Crystal record: TiPd2Ag4 (C2/m)

This crystal was derived from TiPd2Au4 (C2/m; itself a constructed crystal) by replacing Au by Ag.

We optimised the atoms and lattice with plane-wave r2SCAN in VASP, keeping the symmetry. For comparison we relaxed it with PBEsol (VASP), the machine-learned potential PET-MAD-S 1.6 and BEEF-vdW (VASP).

Computing times, on virtual CPUs of a shared Intel Xeon server
Method | k-points | One run
r2SCAN (VASP) | 11×11×6 | not given
r2SCAN (GPAW) | 11×11×6 | 18 min on 8 CPUs
PBEsol (VASP) | 11×11×6 | not given
BEEF-vdW (VASP) | 11×11×6 | not given
PET-MAD-S 1.6 | n/a | under 1 s on 1 CPU
One run is the wall time to compute the 7-atom cell from scratch, at fixed geometry with those k-points, plus any analysis of its bands, orbitals and charges, which differs between methods.

BEEF-vdW is a GGA with nonlocal correlation for dispersion forces, fitted with surface chemistry in mind. The density of states is a broadened average over interpolated bands, and can be 20% or more from the value at the Fermi level itself.

{"space_group": "C2/m (No. 12)", "abc_angstrom": [9.558, 3.725, 6.468], "angles": [90, 96.42, 90], "sites": [["Ti", "2a", 0, 0, 0], ["Pd", "4i", 0.4408, 0, 0.2685], ["Ag", "4i", 0.1437, 0, 0.4324], ["Ag", "4i", 0.719, 0, 0.1434]]}

Formation energy (eV/atom): r2SCAN gives −0.167, PBEsol gives −0.176, PET-MAD-S 1.6 gives −0.177, BEEF-vdW gives −0.135
Volume per atom (Å³): r2SCAN gives 16.34, PBEsol gives 15.76, PET-MAD-S 1.6 gives 16.37, BEEF-vdW gives 17.29
Bulk modulus (GPa): PET-MAD-S 1.6 gives 114
Density of states at E_F (states/eV per atom): r2SCAN gives 0.45, PBEsol gives 0.48, BEEF-vdW gives 0.50

It has no band gap in r2SCAN.

At 0 K, PET-MAD-S 1.6 finds no imaginary vibration in a supercell of 56 atoms.